Relaxed point defects in MgCd3Te4 (P-43m)

Each is one defect in a periodic cell, named by the atoms that it adds and removes. Nearby atoms may have rearranged, and its site needn't be the most stable one. Unless it was free, the lattice is the bulk crystal's, which may come from another functional.

One interstitial H atom (Cd18HMg6Te24, charge +1), loosely relaxed in HSE06:
49
Lattice="6.4961 -6.4961 6.4961 6.4961 -6.4961 -6.4961 6.4961 12.9922 0" pbc="T T T"
H 7.323 -5.434 -5.658
Te 11.342 4.839 -4.834
Te 8.359 -4.61 -4.633
Cd 9.745 0.023 -3.246
Cd 13.001 3.196 -3.237
Cd 9.695 6.507 -3.241
Cd 9.851 -6.636 -3.148
Cd 6.382 -3.108 -3.12
Te 11.397 -4.87 -1.606
Te 1.663 -1.654 -1.65
Te 8.118 -1.564 -1.566
Te 14.613 -1.603 -1.594
Te 4.896 1.595 -1.617
Te 11.379 1.603 -1.591
Te 8.096 4.883 -1.598
Te 14.574 4.868 -1.599
Te 11.377 8.079 -1.611
Cd 3.376 3.391 -0.117
Mg 12.991 -6.484 0
Cd 16.207 -3.285 0.007
Cd 9.755 -3.238 0.008
Mg 6.506 0.037 0.025
Mg 12.972 -0.024 -0.012
Cd 16.201 3.233 0.027
Cd 9.75 3.259 0.003
Mg 6.497 6.505 -0.019
Mg 12.984 6.49 0.003
Cd 9.748 9.698 0.023
Te 11.369 -8.095 1.581
Te 8.103 -4.894 1.576
Te 14.579 -4.906 1.616
Te 4.907 -1.627 1.579
Te 11.385 -1.609 1.617
Te 8.113 1.624 1.612
Te 14.575 1.579 1.59
Te 4.924 4.926 1.634
Te 11.392 4.895 1.614
Te 8.093 8.089 1.601
Cd 9.746 -6.462 3.214
Cd 6.536 -3.254 3.216
Cd 12.998 -3.242 3.244
Cd 9.752 0.015 3.237
Cd 12.985 3.218 3.221
Cd 6.529 3.257 3.25
Cd 9.727 6.49 3.231
Te 4.868 -4.849 4.862
Te 8.085 -1.586 4.872
Te 11.382 1.615 4.892
Mg 12.608 6.079 6.115

One interstitial H atom (Cd18HMg6Te24, atomic moments summing to 0.5 μB), loosely relaxed in HSE06:
49
Lattice="6.4961 -6.4961 6.4961 6.4961 -6.4961 -6.4961 6.4961 12.9922 0" pbc="T T T"
Te 8.061 -4.935 -4.957
Te 11.404 4.903 -4.746
Cd 9.729 -6.467 -3.279
Cd 6.539 -3.256 -3.283
Cd 9.733 0.034 -3.291
Cd 13.07 3.189 -3.172
Cd 9.691 6.575 -3.181
Te 8.122 -8.072 -1.59
Te 4.922 -4.86 -1.6
Te 11.381 -4.888 -1.611
Te 8.111 -1.584 -1.633
Te 14.572 -1.574 -1.633
Te 4.917 1.625 -1.619
Te 11.379 1.595 -1.593
Te 8.096 4.895 -1.589
Cd 16.351 -3.131 -0.111
Cd 9.789 -9.697 0.007
Mg 6.501 -6.482 0.013
Mg 13.029 -6.446 0.003
Cd 3.274 -3.213 -0.005
Cd 9.751 -3.22 -0.023
Mg 6.505 0.009 -0.017
Mg 12.991 0.005 0.015
Cd 3.238 3.231 -0.013
Cd 9.757 3.262 0.007
Mg 6.482 6.49 0.013
Te 14.671 -4.807 1.539
Te 11.432 -8.068 1.606
Te 8.117 -4.87 1.597
Te 4.904 -1.58 1.606
Te 11.394 -1.602 1.609
Te 8.105 1.613 1.599
Te 14.614 1.633 1.584
Te 4.875 4.884 1.599
Te 11.395 4.903 1.614
Te 8.112 8.114 1.578
Cd 9.77 -6.469 3.233
Cd 13.029 -3.252 3.217
Cd 6.511 -3.231 3.24
Cd 9.733 -0.007 3.238
Cd 6.482 3.24 3.237
Cd 13.011 3.26 3.247
Cd 9.745 6.516 3.244
Te 8.136 -8.091 4.865
Te 4.885 -4.855 4.873
Te 8.103 -1.593 4.897
Te 11.414 1.589 4.862
H 11.416 4.945 5.894
Mg 12.905 6.414 6.426

One interstitial H atom (Cd18HMg6Te24, charge -1), relaxed in HSE06:
49
Lattice="6.4961 -6.4961 6.4961 6.4961 -6.4961 -6.4961 6.4961 12.9922 0" pbc="T T T"
Te 7.947 -5.043 -5.047
Te 11.319 -1.634 -4.861
Te 11.415 4.901 -4.542
Cd 9.644 -6.436 -3.298
Cd 6.571 -3.32 -3.308
Cd 9.661 0.092 -3.322
Cd 6.602 3.188 -3.307
Cd 12.949 -3.278 -3.247
Cd 13.058 3.176 -3.086
Cd 9.697 6.558 -3.094
Te 11.356 -11.282 -1.635
Te 11.352 -4.919 -1.603
Te 1.702 -1.612 -1.635
Te 8.103 -1.597 -1.642
Te 14.505 -1.573 -1.631
Te 4.929 1.655 -1.599
Te 8.132 -8.067 -1.528
Te 4.931 -4.837 -1.543
Te 11.356 1.551 -1.543
Te 8.062 4.88 -1.534
Cd 16.758 -2.732 -0.373
Cd 3.276 -3.208 0.048
Cd 9.758 -3.214 -0.021
Mg 6.502 0.004 -0.021
Cd 3.178 3.179 0.049
Cd 9.769 3.271 0.031
Cd 9.813 -9.671 0.059
Mg 6.488 -6.486 0.055
Mg 13.068 -6.389 0.061
Mg 12.988 -0.008 0.062
Mg 6.462 6.467 0.074
Te 14.769 -4.703 1.445
Te 11.475 -8.046 1.638
Te 8.122 -4.855 1.622
Te 11.394 -1.63 1.645
Te 4.899 -1.544 1.635
Te 8.103 1.6 1.616
Te 14.656 1.607 1.603
Te 8.09 8.126 1.612
Te 11.396 4.895 1.662
Cd 9.8 -6.451 3.254
Cd 6.52 -3.192 3.254
Cd 9.732 -0.02 3.263
Cd 13.049 3.231 3.274
Cd 9.726 6.523 3.291
Te 8.1 -1.583 4.94
Te 11.449 1.529 4.866
H 11.439 4.973 5.173
Mg 12.582 6.101 6.223
